Relaxed surfaces of Zn8Li16Al16Se39 (P1)

Miller indices refer to the conventional cell with roughly a = 12.9 Å, b = 12.8 Å, c = 10.9 Å, alpha = 90.5°, beta = 90.3°, gamma = 90.9°. A slab's termination, or an adsorbate's site, needn't be the most stable one. Unless it was free, the lattice is the bulk crystal's, which may come from another functional.

A (010) slab (16 Al, 16 Li, 39 Se and 8 Zn atoms), relaxed in r2SCAN+rVV10 with the first 28 atoms held:
79
Lattice="10.9532 0 0 0.0634 12.8917 0 0 0 26.7413" pbc="T T F"
Zn 5.546 1.353 11.414
Al 0.102 1.456 11.369
Al 8.364 7.868 11.392
Li 2.826 7.909 11.498
Se 4.127 12.383 11.943
Se 6.993 5.993 11.981
Se 1.536 5.866 12.217
Se 9.797 12.523 12.176
Li 8.38 4.006 12.69
Zn 5.555 10.497 12.682
Al 2.886 3.98 12.792
Li 0.131 10.453 12.753
Se 1.503 2.091 13.213
Se 9.708 8.414 13.295
Se 6.929 2.008 13.421
Se 4.183 8.637 13.406
Li 2.806 0.123 14.017
Al 8.298 0.099 14.032
Al 0.118 6.582 14.018
Li 5.571 6.65 13.991
Se 7.009 11.147 14.504
Se 4.315 4.531 14.633
Se 9.664 4.769 14.701
Se 1.479 11.066 14.78
Li 0.063 2.71 15.195
Al 2.848 9.154 15.27
Li 8.298 9.157 15.264
Al 5.609 2.647 15.356
Se 1.474 8.637 6.987
Se 1.143 4.75 7.942
Li 9.4 5.581 7.851
Se 9.554 11.091 7.935
Zn 9.958 0.597 7.976
Al 2.212 6.747 8.038
Se 7.119 4.438 8.102
Se 4.026 10.909 8.161
Zn 8.706 2.562 8.574
Al 10.993 9.413 8.733
Zn 5.709 12.31 8.776
Li 2.498 2.995 9.044
Se 1.367 0.74 9.413
Se 4.247 6.93 9.364
Zn 5.139 9.13 9.373
Se 9.739 7.458 9.502
Se 7.087 0.845 9.689
Al 5.938 5.113 10.011
Al 2.719 11.739 10.105
Li 8.544 11.663 10.149
Li 0.129 5.301 10.239
Se 1.417 9.867 10.693
Se 9.729 3.281 10.75
Se 4.291 3.444 10.818
Se 6.952 9.751 10.784
Se 9.687 0.695 15.922
Se 1.457 7.263 15.858
Se 4.205 0.851 15.996
Se 6.889 7.18 16.068
Li 5.569 11.651 16.504
Al 8.314 5.384 16.618
Li 3.099 5.447 16.675
Al 0.269 11.739 16.716
Se 1.699 3.324 16.928
Se 6.968 3.357 17.213
Se 4.139 9.699 17.216
Se 9.801 9.875 17.288
Zn 7.87 1.102 17.441
Li 10.981 7.737 17.898
Al 2.823 1.48 17.976
Al 5.436 7.791 17.991
Zn 0.15 4.417 18.117
Al 7.898 10.3 18.584
Se 1.434 12.552 18.552
Se 9.443 5.831 18.69
Se 6.882 12.375 18.749
Se 4.082 6.114 18.793
Li 5.061 3.901 19.173
Li 4.122 12.147 19.367
Se 6.893 8.615 19.727
Se 4.073 1.752 19.858

A (010) slab (16 Al, 16 Li, 39 Se and 8 Zn atoms), relaxed in r2SCAN+rVV10 with the first 27 atoms held:
79
Lattice="10.9532 0 0 0.0634 12.8917 0 0 0 26.6484" pbc="T T F"
Li 2.976 5.157 11.391
Al 0.228 11.625 11.444
Li 5.81 11.61 11.363
Al 8.444 5.136 11.47
Se 7.219 3.123 12.041
Se 1.583 3.163 11.995
Se 4.341 9.64 11.997
Se 9.787 9.796 12.112
Al 2.941 1.364 12.695
Li 0.115 7.717 12.698
Al 5.652 7.79 12.698
Zn 8.846 1.212 13.232
Se 1.566 12.384 13.299
Se 9.7 5.722 13.366
Se 4.297 5.971 13.399
Se 7.102 12.345 13.388
Zn 0.53 4.234 13.792
Li 5.626 3.869 13.92
Li 2.909 10.346 13.927
Al 8.41 10.459 13.945
Se 4.225 1.937 14.566
Se 7.015 8.559 14.564
Se 1.528 8.411 14.668
Zn 10.62 0.539 14.814
Zn 5.599 0.096 15.259
Al 2.903 6.547 15.252
Li 8.374 6.512 15.296
Li 10.429 1.845 6.815
Se 9.759 12.438 6.928
Se 1.641 5.796 7.112
Li 10.748 10.322 7.726
Se 9.664 8.145 7.936
Se 1.616 1.957 8.035
Se 4.06 8.454 8.099
Se 6.937 1.804 8.216
Al 2.566 4.013 8.189
Zn 5.725 9.896 8.576
Al 8.393 0.035 8.735
Al 0.08 6.51 8.788
Li 5.626 6.553 8.869
Li 2.8 0.11 9.034
Se 4.502 4.409 9.511
Se 9.696 4.63 9.54
Se 1.574 10.901 9.618
Se 7.367 10.968 9.655
Li 0.105 2.561 10.02
Li 8.672 8.841 10.009
Al 5.825 2.459 10.134
Al 2.869 8.942 10.137
Se 1.517 7.104 10.753
Se 9.718 0.57 10.854
Se 4.343 0.706 10.895
Se 7.053 7.053 10.956
Se 1.502 4.749 15.917
Se 9.76 11.025 15.878
Se 4.252 11.093 16.036
Se 7.177 4.379 16.15
Li 3.072 2.976 16.39
Se 1.446 0.795 16.476
Zn 5.644 9.127 16.481
Al 0.222 9.179 16.517
Se 4.347 7.081 17.12
Zn 8.256 2.584 17.343
Se 9.793 7.351 17.383
Se 6.786 0.66 17.487
Al 2.588 11.833 17.58
Li 10.677 4.975 17.657
Li 8.092 11.4 17.723
Al 5.723 5.145 17.872
Se 1.429 9.967 18.443
Zn 4.854 1.549 18.525
Al 1.097 1.587 18.601
Al 7.835 7.666 18.63
Se 4.001 3.703 18.667
Se 6.633 9.642 18.696
Li 3.791 8.896 18.755
Se 10.134 2.829 19.008
Se 2.929 0.309 19.601
Se 7.02 5.841 19.747

A (11-1) slab (32 Al, 32 Li, 78 Se and 16 Zn atoms), relaxed in r2SCAN+rVV10 with the first 60 atoms held:
158
Lattice="16.7531 0 0 6.9291 15.3874 0 0 0 27.8414" pbc="T T F"
Al 15.481 10.864 11.335
Se 17.806 10.31 11.448
Al 16.831 1.924 11.587
Zn 11.837 9.474 11.653
Se 14.189 8.908 11.807
Se 2.44 1.394 11.867
Al 13.126 0.549 11.97
Li 8.083 8.258 11.981
Se 15.459 0.048 12.174
Se 10.451 7.528 12.153
Al 4.467 6.918 12.316
Se 18.76 13.984 12.441
Li 16.303 14.579 12.434
Se 6.753 6.2 12.566
Al 17.537 5.644 12.655
Li 12.627 13.292 12.654
Se 3.114 4.998 12.805
Zn 13.772 4.342 13.006
Al 8.896 11.975 13.026
Se 14.974 12.522 12.972
Se 16.202 3.677 13.146
Se 11.207 11.254 13.292
Li 10.104 3.019 13.4
Al 5.212 10.714 13.384
Se 12.54 2.235 13.617
Se 7.53 10.113 13.571
Li 18.3 9.354 13.725
Se 3.97 8.703 13.809
Se 8.822 1.005 14.032
Al 2.813 0.407 14.05
Li 14.679 8.092 14.125
Se 12.005 15.173 14.131
Zn 6.541 1.634 14.234
Se 17.045 7.274 14.337
Zn 10.901 6.724 14.438
Se 8.44 13.818 14.475
Li 22.728 14.396 14.472
Se 13.256 6.119 14.561
Al 7.237 5.431 14.827
Li 19.063 13.049 14.762
Se 9.5 4.842 14.933
Se 21.402 12.347 14.978
Li 3.45 4.179 15.167
Al 15.343 11.785 15.216
Se 5.841 3.592 15.314
Se 17.611 11.092 15.415
Al 11.653 10.449 15.548
Li 16.6 2.851 15.552
Se 2.217 2.053 15.684
Se 13.963 9.886 15.769
Al 12.906 1.512 15.922
Li 8.011 9.284 15.921
Se 10.399 8.509 16.036
Se 15.179 0.845 16.127
Al 9.208 0.175 16.201
Li 4.303 7.905 16.168
Se 6.701 7.199 16.37
Li 12.396 14.293 16.449
Se 18.472 14.945 16.371
Zn 13.784 4.932 16.515
Se 4.984 10.524 6.947
Se 8.819 11.763 6.921
Se 6.749 6.042 7.166
Se 10.566 2.953 7.268
Li 8.165 3.692 7.287
Zn 6.559 12.258 7.308
Se 6.396 1.785 7.351
Se 18.175 9.084 7.387
Al 19.556 10.842 7.62
Se 2.643 0.108 7.655
Se 14.333 7.129 7.76
Li 15.744 9.129 7.782
Zn 4.142 1.912 7.902
Li 12.459 4.712 7.935
Li 12.306 8.366 8.011
Se 22.563 14.413 8.104
Al 0.523 0.642 8.326
Se 10.534 6.638 8.393
Al 8.304 7.269 8.367
Li 20.171 15.091 8.353
Se 3.422 4.095 8.663
Se 18.951 12.888 8.675
Li 17.627 4.896 8.753
Li 16.573 13.574 8.798
Se 15.066 11.543 9.018
Zn 7.017 0.452 9.121
Al 5.459 5.421 9.145
Al 9.066 11.083 9.091
Se 16.543 2.627 9.322
Li 5.31 9.598 9.316
Se 11.41 10.376 9.35
Al 10.465 2.12 9.395
Al 12.879 12.194 9.45
Se 7.749 9.123 9.66
Li 18.516 8.363 9.784
Se 12.746 1.548 9.886
Se 4.267 7.382 10.003
Se 9.131 0.221 10.07
Zn 14.603 7.025 10.123
Li 9.914 14.749 10.088
Se 12.363 14.27 10.215
Se 17.018 6.474 10.531
Li 6.093 13.51 10.566
Zn 7.186 4.59 10.678
Se 13.203 5.05 10.698
Al 10.955 5.787 10.652
Se 8.562 12.727 10.767
Zn 3.139 3.538 10.935
Se 9.529 3.843 11.009
Al 19.238 12.175 10.984
Se 21.497 11.413 11.103
Al 17.366 6.589 16.651
Se 14.826 13.616 16.681
Se 2.914 5.94 16.818
Li 8.801 13.046 16.9
Se 11.129 12.207 17.08
Se 16.04 4.715 17.201
Li 9.958 4.109 17.298
Zn 21.71 11.75 17.34
Se 12.317 3.278 17.37
Se 7.339 11.134 17.474
Li 6.304 2.796 17.676
Se 20.329 9.747 17.692
Al 17.967 10.362 17.685
Se 8.651 1.851 17.81
Al 2.559 1.402 17.99
Se 16.578 8.399 18.016
Se 4.899 0.726 18.076
Zn 11.162 7.564 18.322
Zn 13.303 8.673 18.426
Se 8.073 14.923 18.373
Al 15.509 0.165 18.455
Al 7.287 6.365 18.582
Zn 18.915 13.929 18.801
Se 21.305 13.488 18.942
Al 3.529 5.111 19.029
Se 9.549 5.865 19
Li 15.219 12.497 19.051
Al 8.013 9.768 19.166
Li 16.559 3.418 19.289
Se 5.856 4.592 19.272
Al 11.541 11.383 19.334
Se 17.619 11.951 19.344
Zn 4.255 8.353 19.487
Al 9.232 0.505 19.631
Li 12.867 2.109 19.572
Se 2.292 3.121 19.576
Se 13.709 10.658 19.755
Al 12.424 14.74 19.847
Se 10.136 9.571 20.025
Li 17.683 7.86 20.12
Se 6.593 8.183 20.136
Se 15.18 1.642 20.174
Se 11.338 0.286 20.43
Li 8.73 14.259 20.599
Se 19.757 6.754 20.686
Se 14.563 14.576 20.723
Se 10.99 13.238 20.856

A (1-11) slab (32 Al, 32 Li, 78 Se and 16 Zn atoms), relaxed in r2SCAN+rVV10 with the first 59 atoms held:
158
Lattice="16.7531 0 0 -7.2287 15.3397 0 0 0 27.8383" pbc="T T F"
Li 2.145 7.264 11.33
Al 6.912 15.055 11.312
Se 11.035 5.09 11.468
Se -1.052 12.679 11.498
Li 11.325 2.562 11.686
Se 3.372 0.113 11.802
Li 8.57 5.328 11.994
Se 8.23 7.851 12.006
Zn -3.406 13.039 12
Se 0.66 3.025 12.175
Se 5.309 10.545 12.302
Li 1.004 0.568 12.398
Al 5.897 8.241 12.38
Se 2.737 13.355 12.461
Se -2.153 5.957 12.565
Li 14.991 3.481 12.707
Al 2.991 10.992 12.742
Se 7.11 0.992 12.921
Al 12.337 6.284 13.099
Se 11.964 8.68 13.11
Li 0.372 13.883 13.122
Se 9.146 11.469 13.222
Se 4.315 3.819 13.27
Zn 4.758 1.364 13.374
Al 9.602 9.153 13.479
Se 1.594 6.545 13.637
Se 6.416 14.42 13.551
Al 1.979 4.226 13.765
Li 6.748 11.941 13.784
Se 10.727 1.892 14.054
Li 3.992 14.763 14.111
Se 7.95 4.567 14.346
Zn -0.688 6.617 14.294
Se -3.909 12.308 14.282
Al 8.402 2.221 14.514
Se 5.312 7.426 14.591
Zn -2.845 10.034 14.561
Se -6.778 15.213 14.741
Al 5.678 5.027 14.872
Li 10.457 12.729 14.943
Se 14.423 2.64 15.016
Se 2.229 10.394 14.972
Al 14.886 0.29 15.213
Li 2.875 7.944 15.219
Zn -0.497 10.432 15.217
Se 11.741 5.465 15.268
Se -0.345 13.113 15.43
Al 12.145 3.12 15.545
Se 4.128 0.594 15.669
Se 8.973 8.444 15.716
Li 9.371 5.911 15.943
Al -2.654 13.545 15.854
Se 1.461 3.464 15.969
Se 5.973 11.203 16.05
Al 1.817 1.13 16.218
Zn 6.543 8.843 16.265
Se 3.303 13.929 16.387
Se -1.388 6.431 16.522
Al 3.656 11.575 16.569
Se 3.508 6.436 6.914
Se 12.961 1.698 7.093
Li 3.497 3.96 7.176
Se 0.808 9.185 7.173
Se -1.71 12.054 7.446
Se 10.214 4.649 7.576
Li 10.493 2.217 7.719
Se 7.203 7.107 7.692
Al 1.549 7.147 7.95
Se -4.597 15.025 7.863
Se 4.843 9.872 8.077
Se -0.137 2.499 8.283
Al -1.084 10.054 8.33
Li -4.004 12.605 8.295
Zn 7.159 9.423 8.393
Se 13.858 5.247 8.509
Al 4.949 7.552 8.512
Se 1.896 13.008 8.496
Al 14.221 2.944 8.65
Al 8.328 5.257 8.69
Se 11.276 8.067 8.782
Zn 0.631 0.282 8.889
Se 6.228 0.411 8.899
Li 2.41 10.612 8.887
Zn 12.293 0.732 9.094
Se 8.435 11.208 9.129
Al 11.637 5.839 9.21
Zn -0.437 13.314 9.186
Se 3.499 3.113 9.434
Al 3.96 0.698 9.546
Se 0.723 5.956 9.743
Se 5.491 13.809 9.786
Al 1.227 3.602 9.94
Li 9.403 8.877 9.978
Li 5.94 11.321 9.969
Se 9.989 1.097 10.055
Li -1.677 6.515 10.223
Se -1.886 8.976 10.202
Al 3.043 14.029 10.221
Se 7.256 4.033 10.298
Se -4.798 11.757 10.476
Zn 7.542 1.567 10.552
Li -4.336 9.281 10.603
Se 4.603 6.954 10.796
Se 9.179 14.477 10.775
Se 13.743 2.046 10.916
Li 4.926 4.511 10.937
Al 9.711 12.059 10.973
Se 1.745 9.716 11.214
Zn -0.502 10.406 11.556
Se 7.894 1.38 16.707
Li -1.146 3.92 16.833
Se -4.06 9.281 16.819
Al 1.029 14.35 16.967
Se 5.131 4.399 17.061
Li 12.999 6.691 17.135
Se 9.759 11.982 17.154
Al 10.362 9.738 17.308
Se 7.051 14.791 17.313
Li 5.58 1.917 17.518
Se 2.284 7.232 17.491
Li 2.775 4.849 17.699
Se -0.404 10.06 17.674
Se 11.55 2.418 17.761
Zn 7.415 12.394 17.773
Al 0.001 7.707 17.951
Zn 6.609 5.893 18.124
Se -3.117 12.912 18.082
Li 4.73 15.301 18.114
Al 13.202 4.159 18.183
Se 8.838 5.194 18.323
Al -2.703 10.53 18.408
Se 1.281 0.528 18.482
Zn 3.778 8.734 18.466
Se 6.076 8.142 18.562
Li -5.505 13.318 18.571
Li 9.192 2.664 18.664
Se 3.104 10.964 18.829
Li 15.544 0.812 18.922
Se 0.569 13.713 19.225
Al 10.282 6.719 19.294
Se 9.95 9 19.548
Li -1.783 14.539 19.549
Al 2.805 1.986 19.557
Se 15.099 3.167 19.564
Se 12.38 5.973 19.762
Zn 4.805 12.415 19.826
Se 4.962 1.563 19.935
Al -0.038 4.752 19.876
Li 7.56 9.663 19.862
Li -0.226 11.236 19.964
Se 2.211 4.181 20.136
Se 7.085 12.002 20.094
Se -0.412 7.023 20.221
Al 2.074 15.282 20.297
Li -2.823 7.877 20.527
Se 4.273 14.596 20.532
Se -2.573 10.339 20.683
Se 8.549 1.929 20.903
